Relaxed structures: Fm-3m NdSe(100) on Pnma Ca2Si(100)

5 cells of NdSe(100) on 2 of Ca2Si(100), with [031] along [001]; the film is strained by +2.1% and −4.5% in the plane and +0.5% along its normal. The learned potential PET-MAD placed the film on the substrate, for up to three pairs of terminations. DFT then relaxed up to 6 Å on each side of the interface, with the rest of the substrate held and the rest of the film rigid, and the same atoms of each slab alone.

The interface (48 Ca, 20 Nd, 20 Se and 24 Si atoms), relaxed in r2SCAN+rVV10:
112
Lattice="0 8.9982 0 -9.618 0 0 0 0 48" pbc="T T F"
Ca -8.418 7.293 7.21
Ca -3.609 7.293 7.21
Ca -8.423 3.648 7.682
Ca -3.614 3.648 7.682
Si -6.013 5.552 8.326
Si -1.204 5.552 8.326
Si -8.417 0.95 8.74
Si -3.608 0.95 8.74
Ca -6.011 8.471 9.379
Ca -1.202 8.471 9.379
Ca -6.009 2.896 10.265
Ca -1.2 2.896 10.265
Ca -8.412 6.114 10.626
Ca -3.603 6.114 10.626
Ca -8.416 0.677 11.705
Ca -3.607 0.677 11.705
Si -8.416 3.563 12.411
Si -3.607 3.563 12.411
Si -6.011 8.062 12.364
Si -1.202 8.062 12.364
Ca -6.011 5.175 13.113
Ca -1.202 5.175 13.113
Ca -6.011 1.607 14.14
Ca -1.202 1.607 14.14
Ca -8.416 7.391 14.431
Ca -3.607 7.391 14.431
Ca -8.416 3.823 15.457
Ca -3.607 3.823 15.457
Si -8.416 0.936 16.206
Si -3.607 0.936 16.206
Si -6.011 5.436 16.159
Si -1.202 5.436 16.159
Ca -6.011 8.322 16.908
Ca -1.202 8.322 16.908
Ca -6.011 2.892 17.935
Ca -1.202 2.892 17.935
Ca -8.416 6.106 18.226
Ca -3.607 6.106 18.226
Ca -8.416 0.676 19.252
Ca -3.607 0.676 19.252
Si -8.416 3.563 20.001
Si -3.607 3.563 20.001
Si -6.011 8.062 19.954
Si -1.202 8.062 19.954
Ca -6.011 5.175 20.703
Ca -1.202 5.175 20.703
Ca -6.011 1.607 21.73
Ca -1.202 1.607 21.73
Ca -8.416 7.391 22.02
Ca -3.607 7.391 22.02
Ca -8.416 3.823 23.047
Ca -3.607 3.823 23.047
Si -6.011 5.436 23.749
Si -1.202 5.436 23.749
Si -8.448 0.918 23.804
Si -3.587 0.991 23.86
Ca -5.963 8.327 24.509
Ca -1.337 8.232 24.724
Ca -5.836 2.693 25.392
Ca -1.362 2.957 25.488
Ca -8.429 6.014 25.653
Ca -4.491 5.853 26.464
Ca -8.395 0.736 26.769
Ca -3.548 0.402 27.299
Si -6.095 8.24 27.501
Si -3.515 3.289 27.747
Si -8.595 3.782 27.749
Si -0.964 8.075 27.915
Ca -1.567 5.282 28.422
Ca -6.102 2.673 28.791
Ca -8.017 6.64 28.788
Ca -0.939 1.923 28.87
Nd -1.252 7.866 31.184
Se -2.133 5.156 31.366
Se -4.087 8.765 31.357
Nd -3.204 2.503 31.51
Se -6.042 3.336 31.517
Nd -8.885 4.197 31.453
Nd -4.996 6.053 31.475
Se -7.946 6.908 31.549
Nd -6.939 0.565 31.589
Se -0.259 1.518 31.568
Nd -6.007 3.329 34.446
Nd -2.147 5.136 34.372
Se -1.201 7.835 34.385
Nd -4.081 8.744 34.393
Se -6.97 0.631 34.513
Nd -0.255 1.538 34.487
Se -3.13 2.445 34.485
Se -8.89 4.225 34.47
Se -5.038 6.038 34.451
Nd -7.93 6.925 34.466
Se -0.247 1.537 37.424
Se -6.017 3.337 37.424
Se -2.17 5.136 37.424
Se -7.941 6.936 37.424
Se -4.094 8.736 37.424
Nd -6.977 0.635 37.469
Nd -3.13 2.435 37.469
Nd -8.901 4.235 37.469
Nd -5.053 6.034 37.469
Nd -1.206 7.834 37.469
Nd -0.244 1.539 40.344
Nd -6.015 3.338 40.344
Nd -2.168 5.138 40.344
Nd -7.939 6.938 40.344
Nd -4.092 8.737 40.344
Se -6.977 0.639 40.696
Se -3.13 2.439 40.696
Se -8.901 4.238 40.696
Se -5.054 6.038 40.696
Se -1.206 7.838 40.696

The strained slab of Fm-3m NdSe(100) alone (20 Nd and 20 Se atoms), relaxed in r2SCAN+rVV10:
40
Lattice="0 8.9982 0 -9.618 0 0 0 0 23.04" pbc="T T F"
Se -0.244 1.52 6.856
Se -6.015 3.319 6.856
Se -2.168 5.119 6.856
Se -7.939 6.919 6.856
Se -4.092 8.718 6.856
Nd -6.977 0.62 7.258
Nd -3.13 2.42 7.258
Nd -8.9 4.219 7.258
Nd -5.053 6.019 7.258
Nd -1.206 7.819 7.258
Nd -0.245 1.519 9.928
Nd -6.016 3.318 9.928
Nd -2.168 5.118 9.928
Nd -7.939 6.918 9.928
Nd -4.092 8.717 9.928
Se -6.977 0.619 10.125
Se -3.13 2.419 10.125
Se -8.901 4.218 10.125
Se -5.054 6.018 10.125
Se -1.206 7.817 10.125
Se -0.246 1.519 13.016
Se -6.017 3.318 13.016
Se -2.17 5.118 13.016
Se -7.941 6.918 13.016
Se -4.093 8.717 13.016
Nd -6.977 0.617 13.061
Nd -3.13 2.417 13.061
Nd -8.9 4.216 13.061
Nd -5.053 6.016 13.061
Nd -1.206 7.816 13.061
Nd -0.244 1.52 15.936
Nd -6.015 3.32 15.936
Nd -2.168 5.12 15.936
Nd -7.939 6.919 15.936
Nd -4.091 8.719 15.936
Se -6.977 0.621 16.288
Se -3.13 2.42 16.288
Se -8.9 4.22 16.288
Se -5.053 6.02 16.288
Se -1.206 7.819 16.288
